Relaxed crystal structures

VCo2Pt2 (I4/mmm), relaxed in r2SCAN:
{"group": "I4/mmm", "cell": {"a": 2.689, "c": 18.155}, "sites": [["V", "2a", 0, 0, 0], ["Pt", "4e", 0, 0, 0.397], ["Co", "4e", 0, 0, 0.2081]]}

VCo2Pt2 (P4/m), relaxed in r2SCAN:
{"group": "P4/m", "cell": {"a": 5.984, "c": 3.692}, "sites": [["V", "1a", 0, 0, 0], ["V", "1d", 0.5, 0.5, 0.5], ["Co", "4j", 0.2176, 0.4019, 0], ["Pt", "4k", 0.3034, 0.0993, 0.5]]}

FeCo2Ir2 (I4/mmm), relaxed in r2SCAN:
{"group": "I4/mmm", "cell": {"a": 2.956, "c": 14.615}, "sites": [["Fe", "2a", 0, 0, 0], ["Ir", "4e", 0, 0, 0.3955], ["Co", "4e", 0, 0, 0.2131]]}

FeCo2Ir2 (P63/mmc), relaxed in r2SCAN:
{"group": "P6_3/mmc", "cell": {"a": 2.657, "c": 20.638}, "sites": [["Fe", "2c", "1/3", "2/3", 0.25], ["Ir", "4f", "2/3", "1/3", 0.1468], ["Co", "4f", "1/3", "2/3", 0.0456]]}

FeCo2Ir2 (R-3m), relaxed in r2SCAN:
{"group": "R-3m", "cell": {"a": 2.65, "c": 31.212}, "sites": [["Fe", "3a", 0, 0, 0], ["Ir", "6c", 0, 0, 0.4017], ["Co", "6c", 0, 0, 0.1971]]}

Co2IrPd2 (P-6m2), relaxed in r2SCAN:
{"group": "P-6m2", "cell": {"a": 2.688, "c": 21.521}, "sites": [["Co", "1a", 0, 0, 0], ["Ir", "2h", "1/3", "2/3", 0.0967], ["Co", "2i", "2/3", "1/3", 0.1946], ["Pd", "2h", "1/3", "2/3", 0.292], ["Pd", "2g", 0, 0, 0.4024], ["Co", "1f", "2/3", "1/3", 0.5]]}

Co2OsPd2 (P4/mmm), relaxed in r2SCAN:
{"group": "P4/mmm", "cell": {"a": 2.68, "c": 18.36}, "sites": [["Co", "1a", 0, 0, 0], ["Os", "2h", 0.5, 0.5, 0.0965], ["Co", "2g", 0, 0, 0.1885], ["Pd", "2h", 0.5, 0.5, 0.2875], ["Pd", "2g", 0, 0, 0.4015], ["Co", "1d", 0.5, 0.5, 0.5]]}

Co2RhSn2 (Pmc21), relaxed in r2SCAN:
{"group": "Pmc2_1", "cell": {"a": 4.15, "b": 7.075, "c": 5.444}, "sites": [["Co", "2a", 0, 0.0145, 0], ["Co", "2a", 0, 0.3193, 0.2057], ["Rh", "2b", 0.5, 0.4907, 0.4766], ["Sn", "2a", 0, 0.317, 0.7222], ["Sn", "2b", 0.5, 0.1287, 0.2707]]}

Hf2Co2Sn (P4/mbm), relaxed in r2SCAN:
{"group": "P4/mbm", "cell": {"a": 7.107, "c": 3.351}, "sites": [["Hf", "4h", 0.1711, 0.6711, 0.5], ["Co", "4g", 0.38, 0.88, 0], ["Sn", "2a", 0, 0, 0]]}

Lu2Co2Sn (P4/mbm), relaxed in r2SCAN:
{"group": "P4/mbm", "cell": {"a": 7.267, "c": 3.583}, "sites": [["Lu", "4h", 0.1796, 0.6796, 0.5], ["Co", "4g", 0.3891, 0.8891, 0], ["Sn", "2a", 0, 0, 0]]}

Lu2Co2Ga (Immm), relaxed in r2SCAN:
{"group": "Immm", "cell": {"a": 8.12, "b": 5.231, "c": 4.06}, "sites": [["Lu", "4f", 0.205, 0.5, 0], ["Co", "4h", 0, 0.2835, 0.5], ["Ga", "2a", 0, 0, 0]]}
